Relaxed structures from a DFT study of Al(acac)(CH3)2 adsorbed on Al/Co-terminated CoAl(110)

They can include metastable forms and reference structures, such as a clean host or a free molecule. Learned potentials proposed many of the starting structures, and made any amorphous part.

A slab (Al57C7Co56H13O2), relaxed in rev-vdW-DF2 with the first 56 atoms held:
135
Lattice="13.9062 0 0 -4.6354 11.472 0 0 0 25" pbc="T T F"
Al 0 0 6
Al 6.953 0 6
Co 4.635 0.819 6
Co 11.589 0.819 6
Al 2.318 1.639 6
Al 9.271 1.639 6
Co 0 2.458 6
Co 6.953 2.458 6
Al 4.635 3.278 6
Al 11.589 3.278 6
Co 2.318 4.097 6
Co 9.271 4.097 6
Al 0 4.917 6
Al 6.953 4.917 6
Co -2.318 5.736 6
Co 4.635 5.736 6
Al 2.318 6.555 6
Al 9.271 6.555 6
Co 0 7.375 6
Co 6.953 7.375 6
Al -2.318 8.194 6
Al 4.635 8.194 6
Co 2.318 9.014 6
Co 9.271 9.014 6
Al 0 9.833 6
Al 6.953 9.833 6
Co -2.318 10.653 6
Co 4.635 10.653 6
Al 3.477 0 8.007
Al 10.43 0 8.007
Co 1.159 0.819 8.007
Co 8.112 0.819 8.007
Al 5.794 1.639 8.007
Al 12.747 1.639 8.007
Co 3.477 2.458 8.007
Co 10.43 2.458 8.007
Al 1.159 3.278 8.007
Al 8.112 3.278 8.007
Co -1.159 4.097 8.007
Co 5.794 4.097 8.007
Al 3.477 4.917 8.007
Al 10.43 4.917 8.007
Co 1.159 5.736 8.007
Co 8.112 5.736 8.007
Al -1.159 6.555 8.007
Al 5.794 6.555 8.007
Co 3.477 7.375 8.007
Co 10.43 7.375 8.007
Al 1.159 8.194 8.007
Al 8.112 8.194 8.007
Co -1.159 9.014 8.007
Co 5.794 9.014 8.007
Al -3.477 9.833 8.007
Al 3.477 9.833 8.007
Co 1.159 10.653 8.007
Co 8.112 10.653 8.007
Al 6.962 -0.001 10.014
Co 4.649 0.818 9.982
Co 11.586 0.824 10
Al 2.322 1.63 10.039
Al 9.264 1.643 9.995
Co 6.952 2.458 9.991
Al 4.635 3.281 10
Al 11.592 3.309 10.04
Co 2.296 4.095 10.032
Co 9.271 4.102 9.997
Al -0.006 4.913 10.012
Al 6.951 4.916 10.022
Co -2.318 5.737 9.988
Co 4.631 5.734 9.997
Al 2.316 6.547 10.03
Al 9.262 6.556 10
Co 0.009 7.367 9.987
Co 6.95 7.376 9.998
Al -2.325 8.201 9.993
Al 4.638 8.188 10.008
Co 2.327 9.008 9.989
Co 9.253 9.025 9.99
Al 0.012 9.833 9.993
Al 6.958 9.832 10.04
Co 4.637 10.644 9.979
Co -2.322 10.662 9.983
Al -4.631 11.468 10.048
Co 0.015 2.465 10.055
Co 8.141 0.83 11.931
Co 3.536 2.453 11.919
Co 10.348 2.493 11.92
Co 5.772 4.079 11.939
Co 8.128 5.749 11.94
Co 3.494 7.379 11.938
Co 10.39 7.357 11.918
Co -1.116 9.019 11.906
Co 5.775 8.983 11.948
Co 1.178 10.636 11.933
Al 12.667 1.681 11.963
Co 1.115 5.67 12.008
Al -1.235 6.646 12.024
Al 5.789 11.43 12.049
Co 1.252 0.702 12.094
Al 5.83 1.618 12.126
Al 8.076 3.304 12.139
Co -1.073 4.222 12.105
Al 3.467 4.91 12.122
Al 10.448 4.925 12.145
Al 5.804 6.526 12.134
Al 1.168 8.186 12.082
Al 8.104 8.2 12.137
Al -3.416 9.749 12.051
Al 3.48 9.842 12.125
Co 8.175 10.651 12.065
Al -1.099 11.442 12.061
Al 1.195 3.173 12.267
H 0.927 5.931 13.603
C -0.139 5.322 13.674
O 12.307 1.381 13.794
C 12.885 0.048 13.904
C 0.456 0.141 13.968
C 1.294 1.315 14.032
O 0.759 2.644 14.116
H -0.761 6.113 14.155
Al -1.066 3.085 14.266
H -3.722 10.732 14.439
H 3.281 1.998 14.581
H 0.21 4.759 14.566
H 3.009 0.252 14.851
C 2.538 1.246 14.891
H 6.516 10.695 14.913
H 8.013 9.764 15.147
C 7.602 10.78 15.059
H 2.258 1.458 15.939
C 12.141 3.545 16.034
H 7.789 11.322 16.006
H 11.074 3.275 16.087
H -1.683 4.611 16.294
H 12.661 2.971 16.819

A slab (Al57C7Co56H13O2), relaxed in rev-vdW-DF2 with the first 56 atoms held:
135
Lattice="13.9062 0 0 -4.6354 11.472 0 0 0 25" pbc="T T F"
Al 0 0 6
Al 6.953 0 6
Co 4.635 0.819 6
Co 11.589 0.819 6
Al 2.318 1.639 6
Al 9.271 1.639 6
Co 0 2.458 6
Co 6.953 2.458 6
Al 4.635 3.278 6
Al 11.589 3.278 6
Co 2.318 4.097 6
Co 9.271 4.097 6
Al 0 4.917 6
Al 6.953 4.917 6
Co -2.318 5.736 6
Co 4.635 5.736 6
Al 2.318 6.555 6
Al 9.271 6.555 6
Co 0 7.375 6
Co 6.953 7.375 6
Al -2.318 8.194 6
Al 4.635 8.194 6
Co 2.318 9.014 6
Co 9.271 9.014 6
Al 0 9.833 6
Al 6.953 9.833 6
Co -2.318 10.653 6
Co 4.635 10.653 6
Al 3.477 0 8.007
Al 10.43 0 8.007
Co 1.159 0.819 8.007
Co 8.112 0.819 8.007
Al 5.794 1.639 8.007
Al 12.747 1.639 8.007
Co 3.477 2.458 8.007
Co 10.43 2.458 8.007
Al 1.159 3.278 8.007
Al 8.112 3.278 8.007
Co -1.159 4.097 8.007
Co 5.794 4.097 8.007
Al 3.477 4.917 8.007
Al 10.43 4.917 8.007
Co 1.159 5.736 8.007
Co 8.112 5.736 8.007
Al -1.159 6.555 8.007
Al 5.794 6.555 8.007
Co 3.477 7.375 8.007
Co 10.43 7.375 8.007
Al 1.159 8.194 8.007
Al 8.112 8.194 8.007
Co -1.159 9.014 8.007
Co 5.794 9.014 8.007
Al -3.477 9.833 8.007
Al 3.477 9.833 8.007
Co 1.159 10.653 8.007
Co 8.112 10.653 8.007
Al 6.962 -0.001 10.014
Co 4.649 0.818 9.982
Co 11.586 0.824 10
Al 2.322 1.63 10.039
Al 9.264 1.643 9.995
Co 6.952 2.458 9.991
Al 4.635 3.281 10
Al 11.592 3.308 10.04
Co 2.296 4.095 10.032
Co 9.271 4.102 9.997
Al -0.006 4.913 10.013
Al 6.951 4.916 10.022
Co -2.318 5.737 9.988
Co 4.631 5.734 9.997
Al 2.316 6.547 10.03
Al 9.262 6.556 9.999
Co 0.009 7.366 9.988
Co 6.95 7.376 9.998
Al -2.325 8.201 9.993
Al 4.638 8.188 10.008
Co 2.327 9.008 9.989
Co 9.253 9.024 9.99
Al 0.012 9.833 9.993
Al 6.958 9.832 10.04
Co 4.637 10.644 9.979
Co -2.322 10.662 9.983
Al -4.631 11.468 10.048
Co 0.015 2.465 10.055
Co 8.141 0.83 11.931
Co 3.536 2.453 11.919
Co 10.348 2.492 11.92
Co 5.772 4.079 11.939
Co 8.128 5.749 11.94
Co 3.494 7.379 11.938
Co 10.39 7.356 11.918
Co -1.116 9.019 11.907
Co 5.775 8.982 11.948
Co 1.178 10.636 11.933
Al 12.667 1.681 11.963
Co 1.115 5.67 12.008
Al -1.235 6.646 12.024
Al 5.789 11.43 12.048
Co 1.252 0.701 12.094
Al 5.83 1.618 12.126
Al 8.076 3.304 12.138
Co -1.073 4.221 12.105
Al 3.467 4.91 12.122
Al 10.448 4.925 12.145
Al 5.804 6.526 12.134
Al 1.168 8.185 12.082
Al 8.104 8.2 12.137
Al -3.416 9.749 12.051
Al 3.48 9.841 12.125
Co 8.174 10.651 12.065
Al -1.099 11.442 12.061
Al 1.196 3.173 12.268
H 0.926 5.929 13.604
C -0.14 5.322 13.674
O 12.306 1.381 13.794
C 12.884 0.047 13.903
C 0.454 0.139 13.967
C 1.293 1.312 14.032
O 0.76 2.643 14.115
H -0.762 6.113 14.154
Al -1.065 3.084 14.266
H -3.724 10.729 14.438
H 3.281 1.993 14.585
H 0.207 4.759 14.568
H 3.006 0.246 14.852
C 2.536 1.241 14.893
H 6.514 10.696 14.913
H 8.01 9.764 15.148
C 7.6 10.78 15.059
H 2.255 1.452 15.941
C 12.148 3.548 16.036
H 7.788 11.323 16.005
H 11.117 3.174 16.135
H -1.779 4.629 16.244
H -1.159 3.07 16.83

A slab (Al57C7Co56H13O2), relaxed in rev-vdW-DF2 with the first 56 atoms held:
135
Lattice="13.9062 0 0 -4.6354 11.472 0 0 0 25" pbc="T T F"
Al 0 0 6
Al 6.953 0 6
Co 4.635 0.819 6
Co 11.589 0.819 6
Al 2.318 1.639 6
Al 9.271 1.639 6
Co 0 2.458 6
Co 6.953 2.458 6
Al 4.635 3.278 6
Al 11.589 3.278 6
Co 2.318 4.097 6
Co 9.271 4.097 6
Al 0 4.917 6
Al 6.953 4.917 6
Co -2.318 5.736 6
Co 4.635 5.736 6
Al 2.318 6.555 6
Al 9.271 6.555 6
Co 0 7.375 6
Co 6.953 7.375 6
Al -2.318 8.194 6
Al 4.635 8.194 6
Co 2.318 9.014 6
Co 9.271 9.014 6
Al 0 9.833 6
Al 6.953 9.833 6
Co -2.318 10.653 6
Co 4.635 10.653 6
Al 3.477 0 8.007
Al 10.43 0 8.007
Co 1.159 0.819 8.007
Co 8.112 0.819 8.007
Al 5.794 1.639 8.007
Al 12.747 1.639 8.007
Co 3.477 2.458 8.007
Co 10.43 2.458 8.007
Al 1.159 3.278 8.007
Al 8.112 3.278 8.007
Co -1.159 4.097 8.007
Co 5.794 4.097 8.007
Al 3.477 4.917 8.007
Al 10.43 4.917 8.007
Co 1.159 5.736 8.007
Co 8.112 5.736 8.007
Al -1.159 6.555 8.007
Al 5.794 6.555 8.007
Co 3.477 7.375 8.007
Co 10.43 7.375 8.007
Al 1.159 8.194 8.007
Al 8.112 8.194 8.007
Co -1.159 9.014 8.007
Co 5.794 9.014 8.007
Al -3.477 9.833 8.007
Al 3.477 9.833 8.007
Co 1.159 10.653 8.007
Co 8.112 10.653 8.007
Co 4.644 0.818 9.991
Co 11.578 0.835 9.992
Al 2.332 1.633 9.998
Al 9.281 1.646 10.042
Co 6.958 2.449 9.986
Co -0.002 2.462 9.976
Al 4.643 3.276 10.01
Co 2.327 4.098 9.979
Co 9.279 4.102 10.02
Al 0 4.915 10.029
Al 6.937 4.908 9.984
Co 4.631 5.737 9.986
Al 2.315 6.559 10.006
Al 9.262 6.564 10.017
Co -0.012 7.362 10.025
Co 6.935 7.377 9.977
Al -2.317 8.192 10.022
Al 4.627 8.197 10.014
Co 2.315 9.012 9.995
Co 9.268 9.015 9.989
Al 0.006 9.83 10.01
Al 6.944 9.839 10.004
Co -2.306 10.651 9.979
Co 4.633 10.659 9.998
Al -4.631 11.468 9.999
Al 2.32 11.469 10.011
Al 11.595 3.287 10.055
Co -2.312 5.732 10.102
Co 1.196 0.807 11.916
Co 8.103 0.799 11.944
Co 3.502 2.447 11.927
Co 5.806 4.101 11.933
Co 1.188 5.732 11.922
Co 8.001 5.744 11.883
Co 3.46 7.371 11.935
Co -1.14 9.018 11.928
Co 5.78 9.03 11.936
Co 8.106 10.64 11.923
Co 1.166 10.653 11.937
Al 12.816 1.573 12.048
Al 1.226 3.23 12.035
Co 10.399 7.439 11.962
Al 10.437 0.014 12.121
Al 5.801 1.641 12.136
Co 10.518 2.503 12.07
Al 8.102 3.247 12.075
Co -1.033 4.01 12.08
Al 3.5 4.906 12.11
Al 10.301 4.976 12.14
Al 5.747 6.574 12.138
Al 1.156 8.197 12.137
Al 8.06 8.201 12.065
Al 3.47 9.82 12.137
Al -3.47 9.877 12.069
Al -1.138 11.468 12.133
Al -1.18 6.551 12.321
H 10.154 7.973 13.763
C 10.73 3.313 13.937
C 12.215 3.411 13.971
C -0.843 4.588 13.995
O 10.155 4.66 14
O -1.407 5.917 14.132
H 12.692 2.525 14.417
H 1.164 5.276 14.469
H 0.904 3.53 14.759
C 0.431 4.523 14.809
C 10.055 7.619 14.838
H 9.029 2.342 14.866
H 10.547 1.428 14.993
C 10.112 2.438 15.015
H 8.971 7.618 15.04
Al 10.942 5.9 15.141
H -3.398 8.454 15.399
H 0.194 4.743 15.866
H 10.296 2.876 16.012
H 11.886 4.309 16.993
C 11.282 5.23 16.953
H 10.344 5.024 17.494
H -2.084 5.992 17.539

A slab (Al57C7Co56H13O2), relaxed in rev-vdW-DF2 with the first 56 atoms held:
135
Lattice="13.9062 0 0 -4.6354 11.472 0 0 0 25" pbc="T T F"
Al 0 0 6
Al 6.953 0 6
Co 4.635 0.819 6
Co 11.589 0.819 6
Al 2.318 1.639 6
Al 9.271 1.639 6
Co 0 2.458 6
Co 6.953 2.458 6
Al 4.635 3.278 6
Al 11.589 3.278 6
Co 2.318 4.097 6
Co 9.271 4.097 6
Al 0 4.917 6
Al 6.953 4.917 6
Co -2.318 5.736 6
Co 4.635 5.736 6
Al 2.318 6.555 6
Al 9.271 6.555 6
Co 0 7.375 6
Co 6.953 7.375 6
Al -2.318 8.194 6
Al 4.635 8.194 6
Co 2.318 9.014 6
Co 9.271 9.014 6
Al 0 9.833 6
Al 6.953 9.833 6
Co -2.318 10.653 6
Co 4.635 10.653 6
Al 3.477 0 8.007
Al 10.43 0 8.007
Co 1.159 0.819 8.007
Co 8.112 0.819 8.007
Al 5.794 1.639 8.007
Al 12.747 1.639 8.007
Co 3.477 2.458 8.007
Co 10.43 2.458 8.007
Al 1.159 3.278 8.007
Al 8.112 3.278 8.007
Co -1.159 4.097 8.007
Co 5.794 4.097 8.007
Al 3.477 4.917 8.007
Al 10.43 4.917 8.007
Co 1.159 5.736 8.007
Co 8.112 5.736 8.007
Al -1.159 6.555 8.007
Al 5.794 6.555 8.007
Co 3.477 7.375 8.007
Co 10.43 7.375 8.007
Al 1.159 8.194 8.007
Al 8.112 8.194 8.007
Co -1.159 9.014 8.007
Co 5.794 9.014 8.007
Al -3.477 9.833 8.007
Al 3.477 9.833 8.007
Co 1.159 10.653 8.007
Co 8.112 10.653 8.007
Al -0.001 0.001 10.028
Al 6.969 0.009 9.984
Co 4.628 0.814 10.02
Co 11.579 0.819 9.978
Al 9.263 1.641 10.01
Co 0.002 2.455 9.976
Co 6.948 2.468 9.986
Al 4.625 3.27 10.042
Al 11.574 3.284 9.997
Co 2.328 4.081 9.992
Co 9.262 4.098 9.991
Al -0.005 4.921 9.999
Al 6.95 4.92 10.011
Co 4.637 5.729 9.998
Co 11.577 5.737 9.979
Al 2.327 6.55 10.004
Al 9.265 6.559 10.009
Co 0.003 7.373 9.989
Co 6.956 7.376 9.995
Al -2.319 8.196 10.022
Al 4.643 8.191 10.014
Co 2.336 9.012 9.977
Co 9.283 9.027 10.025
Al 0.009 9.825 10.017
Al 6.955 9.83 10.006
Co 4.64 10.652 9.986
Al 2.311 1.63 10.054
Co -2.324 10.656 10.101
Co 8.1 0.815 11.933
Co 10.404 2.47 11.927
Co -1.196 4.11 11.916
Co 5.803 4.117 11.944
Co 1.165 5.748 11.922
Co 8.105 5.735 11.937
Co 3.491 7.359 11.936
Co 10.41 7.37 11.928
Co 5.811 9.018 11.934
Co 1.27 10.645 11.884
Co 8.082 10.657 11.922
Al 12.68 1.688 12.034
Al 1.091 3.344 12.048
Co -1.127 8.95 11.961
Al 10.405 0.011 12.11
Co 1.032 0.906 12.078
Al 5.804 1.669 12.076
Co 3.387 2.413 12.07
Al 8.105 3.276 12.136
Al 3.47 4.902 12.122
Al 10.408 4.92 12.133
Al -1.165 6.512 12.069
Al 5.801 6.568 12.137
Al 1.211 8.188 12.065
Al 8.114 8.191 12.137
Al 3.523 9.815 12.138
Al -1.03 11.413 12.141
Al -3.455 9.837 12.318
H -0.869 8.422 13.761
C 3.169 1.601 13.937
C 0.837 0.325 13.991
O 3.746 0.254 14.001
C 1.685 1.502 13.97
O -3.235 10.468 14.128
H 1.207 2.388 14.416
H 8.099 11.107 14.458
C 13.467 0.387 14.802
H 12.994 1.381 14.755
C -0.795 8.765 14.841
H 4.87 2.572 14.869
C 3.786 2.477 15.016
H 3.351 3.486 14.993
H 0.283 8.756 15.068
Al -1.68 10.485 15.141
H -1.269 7.929 15.384
H 13.7 0.163 15.859
H 3.6 2.038 16.013
H 2.001 0.604 16.986
C -2.028 11.157 16.951
H -2.568 10.394 17.537
H -1.093 11.367 17.495
